Relaxed structures from a DFT study of an O vacancy near the interface of amorphous Al2O3 on amorphous SiO2

They can include metastable forms and reference structures, such as a clean host or a free molecule. Learned potentials proposed many of the starting structures, and made any amorphous part.

A periodic cell (Al52O147Si35, charge +2), relaxed in HSE06:
234
Lattice="11 0 0 0 11 0 0 0 24.3453" pbc="T T T"
Al 5.393 1.132 0.03
Al 2.436 2.843 0.028
O 0.841 2.085 0.206
O 3.802 9.035 0.213
Si 6.975 7.555 0.265
O 4.095 2.251 0.426
Si 8.733 5.301 0.415
O 3.066 6.078 0.406
Al 5.857 4.933 0.638
O 2.2 10.831 0.723
Al 10.435 2.969 0.823
Al 0.478 0.511 0.983
Al 9.814 7.864 1.13
O 7.524 4.503 1.22
O 5.934 6.67 1.209
O 8.039 8.423 1.203
O 9.714 1.456 1.391
O 1.729 8.261 1.509
Al 3.701 10.312 1.506
O 5.155 0.318 1.675
O 2.454 3.426 1.737
O 9.405 6.17 1.657
Al 2.324 6.609 1.847
Al 4.077 2.959 2.119
O 5.314 4.159 2.114
O 10.758 3.684 2.417
O 10.463 8.622 2.541
O 0.528 0.011 2.716
Al 8.521 1.354 2.651
O 1.113 5.672 2.757
Al 7.434 9.177 2.791
Al 1.228 9.34 2.849
O 7.513 10.93 2.825
Al 10.224 5.298 2.949
Al 5.332 6.947 2.916
Al 7.021 4.232 3.011
O 5.834 8.586 3.008
O 7.067 2.366 3.073
Al 1.439 3.859 3.074
O 3.041 10.01 3.112
Al 5.892 0.958 3.201
O 3.574 6.7 3.215
O 4.271 2.01 3.602
O 8.63 4.501 3.846
O 6.228 5.72 3.905
Al 0.188 0.987 4.119
O 8.402 8.429 4.061
O 9.472 1.512 4.172
O 1.283 2.336 4.207
O 2.767 4.208 4.245
Al 10.212 8.069 4.243
O 10.188 6.325 4.368
O 0.99 8.579 4.438
Al 3.823 10.457 4.604
Al 3.035 5.85 4.728
O 5.531 10.989 4.681
Al 2.969 2.491 4.946
Al 9.084 5.345 5.396
O 2.919 0.666 5.542
O 3.54 8.96 5.543
O 0.251 10.867 5.512
Al 8.816 2.062 5.697
Al 6.097 5.991 5.711
Al 7.745 8.235 5.688
O 4.334 5.735 5.872
Al 1.898 8.382 5.898
O 7.857 6.437 5.99
O 1.931 6.62 6.044
O 6.003 7.821 6.037
Al 6.568 0.07 6.142
O 9.947 8.46 6.13
O 7.997 10.023 6.096
O 7.103 1.78 6.243
O 8.789 3.702 6.431
Al 9.749 10.329 6.509
Al 1.616 0.171 6.607
O 3.148 3.167 6.626
O 10.165 5.704 6.826
Al 4.714 8.696 6.799
O 9.617 1.11 6.853
O 6.062 4.508 6.901
O 5.629 10.132 7.232
Al 7.208 3.28 7.296
Al 4.249 4.488 7.265
O 1.744 9.521 7.335
Al 10.142 7.313 7.474
Al 1.649 5.818 7.675
O 1.225 1.38 7.782
O 0.921 4.208 7.826
Al 10.064 4.29 7.912
Al 2.18 2.901 8.245
O 3.291 5.651 8.314
O 10.11 10.274 8.268
O 0.596 7.067 8.445
Al 10.535 1.136 8.469
O 4.072 8.728 8.459
O 8.89 7.84 8.598
O 9.824 2.747 8.755
O 4.14 3.415 8.835
O 7.082 2.935 9.002
O 8.688 5.012 8.985
Al 2.506 9.386 9.005
Al 5.784 9.496 8.964
Al 7.863 6.588 9.347
Al 8.925 9.493 9.321
O 7.377 10.291 9.276
O 6.36 7.731 9.452
O 5.129 0.016 9.684
Al 5.574 3.486 9.819
O 1.786 2.726 9.988
Al 8.703 3.251 10.049
O 2.534 10.852 9.965
Al 3.554 5.303 10.161
O 10.954 0.795 10.275
O 5.521 5.179 10.256
O 1.657 5.437 10.3
Al 0.731 6.919 10.261
O 1.936 8.248 10.302
Al 6.715 0.608 10.413
O 8.426 1.334 10.678
Al 1.677 1.199 10.887
O 9.361 9.835 10.943
O 4.016 6.864 11.011
O 5.899 2.318 11.114
O 10.176 3.889 11.074
O 7.782 6.541 11.093
Al 5.876 6.883 11.075
O 10.282 7.169 11.12
Al 4.111 10.792 11.104
Si 9.678 0.361 11.229
Al 1.262 3.908 11.313
O 3.335 4.113 11.615
Si 2.981 7.97 11.606
O 7.893 3.708 11.858
O 3.746 9.299 11.887
O 5.955 10.889 11.882
O 3.196 0.976 12.052
Si 9.029 6.962 12.104
O 0.958 2.204 12.323
Si 6.563 2.937 12.497
Si 9.431 4.189 12.492
O 6.032 7.758 12.596
O 2.003 7.294 12.674
O 9.997 0.625 12.771
O 0.924 4.835 12.777
O 9.25 5.661 13.042
O 5.515 3.987 13.132
O 8.565 8.128 13.091
Si 3.862 4.062 13.168
Si 6.224 0.224 13.447
O 6.985 1.691 13.432
Si 10.783 1.888 13.434
O 9.768 3.129 13.615
Si 1.741 5.941 13.587
Si 3.388 1.137 13.688
Si 7.052 8.345 13.694
O 3.237 5.342 13.939
O 3.373 2.727 13.951
O 6.981 9.958 14.038
O 4.796 0.493 14.128
O 2.287 0.276 14.46
O 0.845 6.434 14.802
O 0.165 1.557 14.941
O 6.876 7.612 15.115
Si 1.206 0.546 15.638
O 0.495 10.2 16.096
Si 0.092 6.452 16.217
O 9.918 5.341 16.364
O 10.441 7.907 16.482
Si 6.881 7.745 16.727
O 1.91 1.263 16.867
O 7.212 9.321 17.072
Si 10.807 9.282 17.235
O 1.232 6.183 17.302
O 7.857 6.616 17.339
O 5.457 7.247 17.298
O 8.148 1.131 17.494
Si 8.882 5.415 17.624
O 1.778 3.66 17.827
O 8.198 3.927 17.825
O 9.531 9.995 17.887
Si 8.011 10.504 17.885
O 3.262 8.284 17.96
Si 1.975 2.122 18.212
Si 1.94 5.183 18.325
O 3.492 5.637 18.328
Si 4.274 7.07 18.347
Si 8.095 2.444 18.509
O 0.787 9.033 18.479
O 3.425 1.903 18.891
O 9.743 5.954 18.895
Si 2.275 8.956 19.041
O 0.891 1.535 19.293
O 7.263 10.564 19.321
O 6.728 2.167 19.366
O 2.793 10.418 19.428
O 9.266 2.422 19.656
O 1.149 5.277 19.745
O 4.75 7.219 19.905
Si 3.472 0.743 20.019
Si 6.52 0.746 20.138
Si 10.662 5.736 20.205
O 2.326 7.999 20.344
O 4.975 0.44 20.388
Si 0.946 1.332 20.911
O 9.815 4.667 21.048
Si 9.652 3.094 21.086
Si 3.675 7.511 21.091
O 10.817 6.94 21.248
O 2.537 1.248 21.279
O 0.269 0.018 21.577
O 7.117 0.716 21.619
O 0.095 2.529 21.567
O 4.257 8.754 21.947
O 3.393 6.272 22.059
O 8.509 2.821 22.195
O 9.807 9.04 22.262
Si 10.899 7.846 22.549
Si 10.289 10.482 22.74
Si 7.895 1.46 22.785
O 1.388 8.404 22.86
O 9.131 0.493 23.166
O 2.505 4.052 23.193
Si 4.839 9.321 23.297
O 4.984 10.893 23.296
Si 3.47 5.327 23.359
O 5.023 4.852 23.535
O 6.234 8.547 23.642
O 7.828 6.359 23.893
O 10.398 7.256 23.986
O 6.969 1.747 24.078
O 9.746 4.228 24.22
O 0.02 10.205 24.222
Al 1.875 9.193 24.294

A periodic cell (Al52O147Si35, charge +1, net moment 1 μB), relaxed in HSE06:
234
Lattice="11 0 0 0 11 0 0 0 24.3453" pbc="T T T"
Al 5.395 1.073 0.047
Al 2.469 2.835 0.055
O 0.889 2.054 0.228
O 3.817 8.992 0.22
Si 6.999 7.519 0.265
O 4.13 2.232 0.423
Si 8.747 5.252 0.384
O 3.057 6.081 0.373
Al 5.858 4.906 0.607
Al 10.469 2.93 0.828
O 2.233 10.793 0.753
Al 0.516 0.482 1.013
O 7.522 4.45 1.148
O 5.955 6.629 1.196
Al 9.819 7.822 1.16
O 8.048 8.38 1.22
O 9.736 1.419 1.377
O 1.737 8.231 1.524
O 9.436 6.115 1.61
Al 3.713 10.235 1.55
O 5.149 0.269 1.683
O 2.516 3.434 1.755
Al 2.341 6.573 1.845
Al 4.126 2.926 2.122
O 5.336 4.152 2.101
O 10.825 3.63 2.407
Al 8.535 1.297 2.634
O 10.469 8.568 2.573
O 0.53 10.959 2.733
O 1.149 5.627 2.751
Al 7.425 9.127 2.826
O 7.51 10.881 2.802
Al 10.264 5.25 2.908
Al 5.353 6.89 2.917
Al 1.21 9.285 2.885
O 7.08 2.321 3.039
Al 7.051 4.193 2.966
O 5.814 8.543 2.984
Al 1.484 3.807 3.111
O 3.045 9.934 3.146
Al 5.91 0.907 3.207
O 3.594 6.643 3.199
O 4.336 1.99 3.603
O 8.672 4.476 3.688
O 6.287 5.695 3.905
Al 0.207 0.961 4.139
O 1.405 2.226 4.138
O 8.39 8.398 4.088
O 9.472 1.421 4.151
O 2.76 4.175 4.335
O 10.185 6.281 4.306
Al 10.195 8.014 4.3
O 0.972 8.559 4.489
Al 3.845 10.355 4.639
Al 3.044 5.84 4.744
O 5.543 10.912 4.668
Al 3.066 2.422 4.958
Al 9.105 5.22 5.298
O 2.944 0.582 5.549
O 0.234 10.853 5.549
O 3.571 8.869 5.584
Al 8.819 2.014 5.668
Al 6.178 5.997 5.717
O 4.385 5.777 5.832
Al 7.91 8.206 5.795
Al 1.891 8.347 5.941
O 7.981 6.379 6.01
Al 6.572 0.007 6.141
O 1.976 6.606 6.08
O 8.027 10.021 6.116
O 8.547 3.67 6.178
O 6.122 7.787 6.155
O 9.847 8.309 6.185
O 7.056 1.7 6.254
Al 1.622 0.14 6.616
O 3.486 3 6.633
O 10.333 5.396 6.645
Al 9.767 10.271 6.563
O 9.554 1.095 6.906
O 6.068 4.555 6.896
Al 4.751 8.622 6.85
Al 10.829 3.761 7.032
Al 7.146 3.256 7.169
Al 4.306 4.548 7.237
O 5.621 10.109 7.247
O 1.731 9.493 7.347
O 1.433 4.153 7.645
Al 9.81 6.806 7.609
Al 1.759 5.867 7.745
O 1.295 1.404 7.761
Al 2.484 2.804 8.255
O 3.448 5.783 8.31
O 10.201 10.342 8.292
Al 10.559 1.212 8.447
O 0.434 6.877 8.439
O 10.085 3.003 8.472
O 8.782 8.04 8.523
O 4.049 8.769 8.486
O 8.695 5.596 8.709
O 7.298 3.25 8.939
O 4.254 3.533 8.909
Al 2.47 9.372 9.014
Al 5.749 9.589 8.995
Al 8.97 9.61 9.31
O 7.365 10.331 9.34
Al 8.954 3.973 9.407
Al 7.744 6.922 9.389
O 6.237 7.868 9.574
O 5.105 0.092 9.725
Al 5.765 3.587 9.856
O 1.926 2.703 9.956
O 2.475 10.846 9.962
Al 3.657 5.314 10.123
O 10.877 0.946 10.249
O 1.735 5.407 10.202
Al 0.679 6.837 10.221
O 5.575 5.248 10.339
O 1.897 8.178 10.256
Al 6.704 0.592 10.547
Al 1.623 1.209 10.851
O 8.328 1.194 10.911
O 9.774 4.127 10.922
O 9.508 9.823 10.924
O 5.931 2.365 11.125
O 7.768 6.66 11.112
O 3.992 6.846 11.067
O 10.292 7.207 11.131
Al 4.055 10.805 11.114
Al 5.842 6.927 11.171
Si 9.665 0.37 11.267
Al 1.514 3.921 11.304
Si 2.924 7.953 11.585
O 3.335 4.122 11.674
O 3.685 9.288 11.836
O 5.818 10.882 11.956
O 3.103 0.945 12.08
Si 9.042 7.029 12.12
O 0.952 2.329 12.216
O 7.604 3.937 12.251
Si 9.18 4.26 12.423
Si 6.448 2.922 12.623
O 0.913 4.905 12.638
O 1.982 7.335 12.714
O 5.989 7.751 12.704
O 10.173 0.61 12.775
O 9.265 5.732 13.048
O 8.549 8.204 13.1
O 5.324 3.841 13.329
Si 3.721 4.012 13.275
Si 10.801 1.993 13.353
O 9.744 3.177 13.441
Si 6.099 0.201 13.521
O 6.87 1.644 13.521
Si 1.657 5.963 13.562
Si 3.255 1.089 13.717
Si 7.049 8.353 13.747
O 3.133 2.676 13.998
O 3.101 5.308 14.019
O 6.881 9.95 14.116
O 4.664 0.477 14.199
O 2.148 0.203 14.464
O 0.721 6.427 14.763
O 0.2 1.756 14.887
O 6.953 7.588 15.162
Si 1.079 0.618 15.611
O 0.228 10.357 16.088
Si 0.025 6.482 16.201
O 9.839 5.388 16.381
O 10.42 7.954 16.487
Si 6.861 7.748 16.761
O 1.843 1.247 16.862
O 7.159 9.333 17.096
Si 10.733 9.341 17.243
O 1.178 6.19 17.273
O 5.413 7.248 17.268
O 8.135 1.125 17.538
O 7.808 6.641 17.454
Si 8.843 5.435 17.667
O 1.732 3.663 17.796
O 8.176 3.936 17.855
O 3.238 8.301 17.941
Si 7.955 10.5 17.928
O 9.455 9.943 18.005
Si 1.933 2.127 18.19
Si 1.894 5.189 18.289
O 3.446 5.644 18.283
Si 4.233 7.072 18.321
O 0.804 9.137 18.419
Si 8.081 2.453 18.535
O 3.391 1.919 18.861
O 9.729 5.958 18.925
Si 2.269 8.995 19.023
O 0.862 1.556 19.293
O 7.159 10.57 19.333
O 6.716 2.19 19.396
O 2.823 10.436 19.438
O 9.253 2.436 19.678
O 1.133 5.274 19.727
O 4.705 7.206 19.88
Si 3.449 0.789 20.02
Si 6.488 0.775 20.171
Si 10.658 5.737 20.225
O 2.301 8.028 20.322
O 4.942 0.538 20.452
Si 0.923 1.355 20.911
Si 9.627 3.105 21.113
O 9.805 4.677 21.076
Si 3.639 7.503 21.076
O 2.512 1.297 21.27
O 10.838 6.936 21.266
O 0.273 0.024 21.559
O 7.134 0.701 21.626
O 0.068 2.535 21.587
O 4.261 8.713 21.95
O 3.347 6.245 22.02
O 8.474 2.827 22.209
O 9.833 9.048 22.254
Si 10.923 7.857 22.561
Si 10.313 10.488 22.742
Si 7.898 1.446 22.803
O 1.418 8.408 22.855
O 9.156 0.503 23.158
O 2.513 4.025 23.196
Si 3.458 5.318 23.338
Si 4.849 9.276 23.303
O 5.004 10.847 23.289
O 5.018 4.86 23.503
O 6.249 8.505 23.637
O 7.862 6.34 23.871
O 10.427 7.285 23.996
O 6.97 1.699 24.095
O 9.776 4.18 24.207
O 0.056 10.213 24.209
Al 1.888 9.168 24.314

A periodic cell (Al52O147Si35), relaxed in HSE06:
234
Lattice="11 0 0 0 11 0 0 0 24.3453" pbc="T T T"
Al 5.425 1.037 0.085
Al 2.514 2.834 0.071
O 0.937 2.046 0.235
O 3.855 8.96 0.239
Si 7.024 7.483 0.281
O 4.163 2.207 0.44
Si 8.774 5.213 0.396
O 3.064 6.076 0.359
Al 5.892 4.874 0.622
O 2.28 10.766 0.745
Al 10.502 2.91 0.833
Al 0.559 0.462 0.994
O 7.551 4.412 1.149
O 5.986 6.592 1.211
Al 9.829 7.793 1.178
O 8.064 8.357 1.227
O 9.762 1.399 1.355
O 1.76 8.203 1.525
O 9.483 6.082 1.599
Al 3.743 10.198 1.586
O 5.172 0.241 1.711
O 2.573 3.468 1.749
Al 2.372 6.544 1.854
Al 4.163 2.907 2.144
O 5.367 4.134 2.114
O 10.877 3.626 2.39
O 10.481 8.533 2.584
Al 8.58 1.288 2.659
O 0.556 10.9 2.692
O 1.183 5.62 2.78
Al 7.425 9.123 2.834
O 7.546 10.87 2.805
Al 10.296 5.236 2.932
Al 5.387 6.851 2.945
Al 1.218 9.236 2.892
O 7.108 2.297 3.031
Al 7.087 4.155 2.996
O 5.819 8.516 2.955
Al 1.522 3.78 3.113
Al 5.945 0.885 3.25
O 3.622 6.611 3.202
O 3.053 9.9 3.168
O 4.378 1.983 3.623
O 8.726 4.469 3.644
O 6.317 5.654 3.93
O 1.516 2.152 4.037
Al 0.291 0.921 4.08
O 9.595 1.453 4.095
O 8.377 8.386 4.088
O 10.188 6.275 4.321
Al 10.175 8.006 4.329
O 2.755 4.155 4.365
O 0.954 8.572 4.511
Al 3.851 10.322 4.673
O 5.544 10.861 4.671
Al 3.037 5.825 4.754
Al 3.109 2.396 4.975
Al 9.085 5.195 5.31
O 2.936 0.555 5.57
Al 9.479 2.39 5.605
O 3.547 8.834 5.604
O 0.204 10.901 5.554
O 4.385 5.739 5.824
Al 6.196 5.952 5.763
Al 7.873 8.218 5.798
O 8.296 3.644 6.001
O 7.991 6.394 6.016
Al 1.863 8.348 5.961
O 1.973 6.607 6.09
O 6.092 7.738 6.147
O 7.951 10.027 6.114
Al 6.492 0.041 6.231
O 9.818 8.335 6.179
Al 9.662 10.387 6.51
Al 1.593 0.147 6.63
O 6.492 1.675 6.623
O 3.482 2.991 6.657
O 10.292 5.414 6.67
O 9.383 1.172 6.859
Al 4.716 8.535 6.875
Al 10.937 3.816 6.964
O 6.065 4.606 7.018
Al 7.067 3.172 7.146
Al 4.304 4.554 7.255
O 5.585 9.999 7.257
O 1.693 9.501 7.357
Al 9.783 6.846 7.586
O 1.493 4.202 7.652
O 1.261 1.431 7.751
Al 1.784 5.912 7.777
O 10.136 10.425 8.234
Al 2.484 2.811 8.252
O 3.476 5.84 8.315
Al 10.485 1.283 8.383
O 10.11 3.076 8.421
O 0.428 6.915 8.429
O 8.757 8.083 8.51
O 3.99 8.73 8.511
O 8.705 5.66 8.718
O 7.327 3.293 8.947
O 4.218 3.589 8.956
Al 2.427 9.364 9.018
Al 5.703 9.576 8.993
Al 8.958 4.021 9.347
Al 8.934 9.66 9.26
O 7.315 10.336 9.342
Al 7.734 6.961 9.384
O 6.207 7.87 9.581
O 5.05 0.081 9.716
Al 5.794 3.614 9.825
O 1.91 2.708 9.949
O 2.421 10.839 9.968
Al 3.669 5.302 10.108
O 10.822 0.994 10.21
O 1.724 5.417 10.184
Al 0.655 6.84 10.207
O 1.866 8.179 10.279
O 5.574 5.254 10.371
Al 6.656 0.602 10.518
Al 1.57 1.216 10.819
O 8.277 1.187 10.923
O 9.742 4.139 10.899
O 9.505 9.836 10.872
O 5.905 2.376 11.101
O 7.758 6.69 11.111
O 3.973 6.84 11.076
Al 4.009 10.801 11.104
Si 9.633 0.383 11.23
Al 5.827 6.927 11.169
O 10.293 7.214 11.15
Al 1.499 3.93 11.285
Si 2.907 7.948 11.589
O 3.307 4.124 11.68
O 3.661 9.288 11.846
O 5.782 10.889 11.942
O 3.07 0.948 12.071
Si 9.031 7.036 12.117
O 0.927 2.336 12.201
O 7.572 3.947 12.257
Si 9.151 4.264 12.396
Si 6.419 2.922 12.6
O 0.896 4.914 12.623
O 10.156 0.606 12.741
O 1.985 7.341 12.743
O 5.976 7.748 12.712
O 9.241 5.731 13.04
O 8.543 8.213 13.104
Si 10.772 1.991 13.323
O 5.295 3.825 13.329
Si 3.694 4.001 13.272
O 9.721 3.179 13.416
Si 6.072 0.205 13.5
O 6.84 1.647 13.508
Si 1.645 5.959 13.556
Si 3.231 1.084 13.702
Si 7.04 8.361 13.739
O 3.102 2.667 14.001
O 3.076 5.291 14.033
O 6.858 9.957 14.105
O 4.639 0.474 14.192
O 2.127 0.195 14.455
O 0.705 6.415 14.763
O 0.162 1.742 14.863
O 6.956 7.602 15.163
Si 1.056 0.619 15.59
O 0.223 10.354 16.094
Si 0.024 6.481 16.201
O 9.843 5.383 16.398
O 10.412 7.951 16.489
O 1.817 1.262 16.839
Si 6.865 7.755 16.757
O 7.166 9.339 17.101
Si 10.734 9.336 17.246
O 1.181 6.205 17.275
O 5.418 7.257 17.268
O 8.143 1.13 17.541
O 7.808 6.645 17.456
Si 8.847 5.444 17.681
O 1.759 3.677 17.771
O 8.182 3.944 17.877
O 3.25 8.318 17.947
Si 7.963 10.505 17.932
O 9.462 9.944 18.013
Si 1.938 2.138 18.165
Si 1.9 5.198 18.284
O 3.449 5.661 18.291
Si 4.242 7.087 18.326
O 0.804 9.117 18.421
Si 8.085 2.454 18.543
O 3.399 1.906 18.823
O 9.732 5.983 18.934
Si 2.269 8.993 19.031
O 0.869 1.591 19.279
O 7.172 10.575 19.339
O 6.712 2.192 19.391
O 2.798 10.442 19.445
O 9.252 2.422 19.688
O 1.128 5.256 19.716
O 4.723 7.218 19.881
Si 3.449 0.795 20
Si 6.489 0.777 20.171
Si 10.663 5.733 20.23
O 2.319 8.02 20.324
O 4.94 0.524 20.426
Si 0.935 1.382 20.897
Si 9.626 3.103 21.12
O 9.787 4.675 21.059
Si 3.658 7.5 21.087
O 2.527 1.332 21.245
O 10.874 6.908 21.287
O 0.294 0.041 21.526
O 7.119 0.715 21.628
O 0.077 2.553 21.583
O 3.382 6.226 22.012
O 4.277 8.707 21.963
O 8.476 2.82 22.214
O 9.888 9.047 22.21
Si 10.96 7.856 22.567
Si 10.347 10.489 22.714
Si 7.905 1.435 22.808
O 1.463 8.388 22.855
O 9.167 0.482 23.116
O 2.558 4.003 23.188
Si 3.49 5.305 23.34
Si 4.883 9.247 23.324
O 5.054 10.816 23.309
O 5.049 4.855 23.514
O 6.273 8.453 23.632
O 7.896 6.311 23.882
O 10.447 7.314 24
O 6.991 1.676 24.105
O 9.804 4.151 24.197
O 0.099 10.223 24.166
Al 1.934 9.141 24.322

A periodic cell (Al52O148Si35), relaxed in r2SCAN:
235
Lattice="11 0 0 0 11 0 0 0 24.3453" pbc="T T T"
Al 5.367 1.118 0.023
Al 2.091 8.94 0.004
Al 2.419 2.899 0.107
O 0.884 2.072 0.333
O 3.025 6.158 0.345
Si 7.023 7.503 0.312
O 3.923 8.979 0.265
O 4.024 2.178 0.467
Si 8.8 5.252 0.453
Al 5.937 4.859 0.647
O 2.137 10.633 0.678
Al 10.446 2.947 0.933
Al 0.454 0.438 0.955
O 7.589 4.451 1.235
O 5.974 6.595 1.217
Al 9.812 7.859 1.17
O 8.048 8.393 1.259
O 9.638 1.486 1.434
Al 3.69 10.289 1.539
O 5.179 0.257 1.622
O 9.512 6.144 1.643
O 1.732 8.131 1.561
O 2.554 3.633 1.753
Al 2.356 6.487 1.903
Al 4.105 2.954 2.141
O 5.363 4.128 2.125
O 10.831 3.686 2.481
O 10.446 8.561 2.6
O 0.46 10.918 2.677
Al 8.586 1.4 2.838
O 1.19 5.625 2.915
Al 5.378 6.876 2.943
O 5.832 8.524 2.946
Al 7.427 9.165 2.868
Al 1.166 9.263 2.864
O 7.572 10.929 2.929
Al 10.254 5.293 3.021
O 7.068 2.352 3.098
Al 7.052 4.199 3.081
O 2.975 9.926 3.095
Al 5.903 0.927 3.155
Al 1.504 3.784 3.164
O 3.635 6.574 3.213
O 4.323 1.945 3.564
O 8.666 4.566 3.76
O 1.553 2.102 3.87
O 6.176 5.676 4.012
Al 0.265 0.944 4.09
O 8.345 8.394 4.141
O 9.646 1.664 4.245
O 10.165 6.336 4.41
Al 10.148 8.072 4.354
O 5.42 10.756 4.41
O 2.8 4.074 4.464
O 0.904 8.696 4.528
Al 3.72 10.31 4.621
Al 3.067 5.781 4.747
Al 3.066 2.286 4.95
O 2.715 0.496 5.516
Al 9.078 5.255 5.451
O 3.536 8.82 5.573
O 10.998 10.911 5.576
O 1.83 6.578 5.774
Al 6.431 10.989 5.838
Al 9.771 2.401 5.931
Al 6.047 5.959 5.865
Al 7.813 8.152 5.858
Al 1.862 8.32 5.924
O 6.386 1.667 6.112
O 4.212 5.781 6.083
O 7.844 6.352 6.065
O 7.794 9.975 6.127
O 0.392 2.911 6.228
O 8.556 3.645 6.182
O 9.749 8.382 6.235
O 6.029 7.878 6.267
Al 9.495 10.379 6.558
Al 1.387 0.129 6.663
O 3.87 2.538 6.673
O 5.979 4.411 6.78
O 10.315 5.585 6.766
Al 7.075 3.069 6.904
Al 4.737 8.888 6.869
O 5.108 10.629 6.947
O 9.16 1.15 6.989
Al 1.047 5.681 7.074
Al 4.038 4.302 7.22
O 1.69 9.481 7.303
Al 5.006 1.392 7.593
O 2.09 4.374 7.561
Al 9.966 7.106 7.668
O 0.842 1.092 7.967
Al 0.98 2.912 8.031
O 0.719 7.123 8.187
O 9.675 10.216 8.309
O 6.415 2.396 8.46
O 8.516 7.831 8.486
O 4.058 8.677 8.479
Al 10.029 1.069 8.623
O 10.197 2.942 8.674
O 4.432 4.328 8.964
Al 2.361 9.273 8.953
Al 8.382 9.453 9.247
O 4.747 0.822 9.309
O 7.704 4.658 9.262
O 9.865 5.931 9.296
O 6.666 9.961 9.287
Al 7.986 6.465 9.531
Al 9.443 4.218 9.566
Al 6.097 3.862 9.666
Al 5.416 8.751 9.689
O 6.301 7.258 9.752
O 2.377 10.789 9.838
O 1.549 2.727 9.874
Al 6.494 0.95 9.978
O 8.35 1.008 9.99
Al 0.571 6.706 10.037
O 1.75 5.366 10.242
O 1.9 8.11 10.234
O 10.764 0.563 10.29
Al 3.673 5.017 10.447
Al 3.974 0.024 10.728
Al 1.425 1.153 10.71
O 6.28 2.55 10.924
O 8.919 9.675 10.899
O 5.616 4.915 11.034
O 4.065 6.694 10.954
O 4.129 9.162 11.032
Si 9.356 0.202 11.055
O 10.095 4.029 11.212
Al 1.246 3.89 11.312
O 8.039 6.557 11.292
Al 6.071 6.542 11.421
O 10.601 7.331 11.387
Si 3.069 7.877 11.376
O 5.707 0.119 11.491
O 3.18 3.849 11.727
O 2.963 0.813 11.962
O 0.774 2.086 12.232
Si 9.294 7.048 12.267
O 9.458 0.809 12.525
Si 6.529 3.032 12.488
O 7.794 4.001 12.508
Si 9.377 4.275 12.693
O 1.034 4.965 12.72
O 6.069 7.651 12.742
O 2.369 7.458 12.761
Si 6.081 0.256 13.092
O 6.898 1.636 13.247
O 9.511 5.767 13.249
O 8.677 8.181 13.24
Si 10.547 1.767 13.274
O 5.298 3.669 13.327
Si 3.697 3.868 13.292
Si 1.85 6.057 13.539
Si 3.215 0.992 13.59
O 6.902 10.016 13.65
O 9.923 3.176 13.725
Si 7.13 8.409 13.692
O 4.679 0.388 13.875
O 3.069 2.549 14.005
O 3.233 5.259 13.996
O 2.233 0.096 14.484
O 10.849 0.982 14.637
O 0.921 6.602 14.736
O 6.926 7.896 15.202
Si 1.056 0.444 15.538
Si 0.128 6.543 16.13
O 9.959 5.421 16.312
O 0.668 10.145 16.369
O 10.39 7.955 16.458
O 1.497 1.569 16.582
Si 6.906 7.887 16.801
O 1.261 6.283 17.239
O 7.881 6.716 17.342
O 5.471 7.344 17.312
O 7.199 9.441 17.276
Si 10.793 9.232 17.356
O 8.247 1.209 17.514
Si 8.94 5.531 17.584
O 1.727 3.77 17.785
O 8.271 4.034 17.789
Si 1.775 2.193 18.021
O 3.234 8.312 18.001
O 9.558 10.027 18.003
Si 8.067 10.623 18.018
Si 1.931 5.277 18.284
O 3.502 5.685 18.309
Si 4.285 7.118 18.349
Si 8.074 2.561 18.464
O 3.25 1.787 18.559
O 0.674 8.778 18.624
O 9.796 6.088 18.853
O 6.582 2.327 19.1
Si 2.196 8.886 19.095
O 0.732 1.63 19.161
O 2.561 10.407 19.406
O 7.37 10.824 19.483
O 9.105 2.509 19.737
O 1.159 5.364 19.715
Si 3.336 0.751 19.8
O 4.795 7.238 19.901
Si 6.373 0.995 20.026
O 4.871 0.437 20.052
Si 10.678 5.838 20.19
O 2.367 7.965 20.405
Si 0.86 1.452 20.792
O 9.745 4.797 20.99
O 2.476 1.367 21.063
Si 9.61 3.225 21.111
Si 3.735 7.484 21.11
O 10.893 6.98 21.282
O 0.135 0.191 21.495
O 6.648 1.374 21.548
O 0.105 2.704 21.472
O 3.468 6.215 22.038
O 4.299 8.714 21.991
O 9.832 9.098 22.106
O 8.553 2.959 22.3
Si 10.912 7.959 22.543
Si 10.11 10.592 22.616
O 8.736 0.411 22.748
Si 7.711 1.648 22.71
O 1.409 8.499 22.868
O 2.499 4.048 23.209
Si 4.937 9.28 23.323
O 5.079 10.851 23.262
Si 3.483 5.31 23.374
O 5.018 4.798 23.588
O 6.313 8.475 23.632
O 7.897 6.321 23.925
O 10.398 7.404 23.977
O 6.885 1.875 24.081
O 10.699 10.434 24.12
O 9.852 4.212 24.255
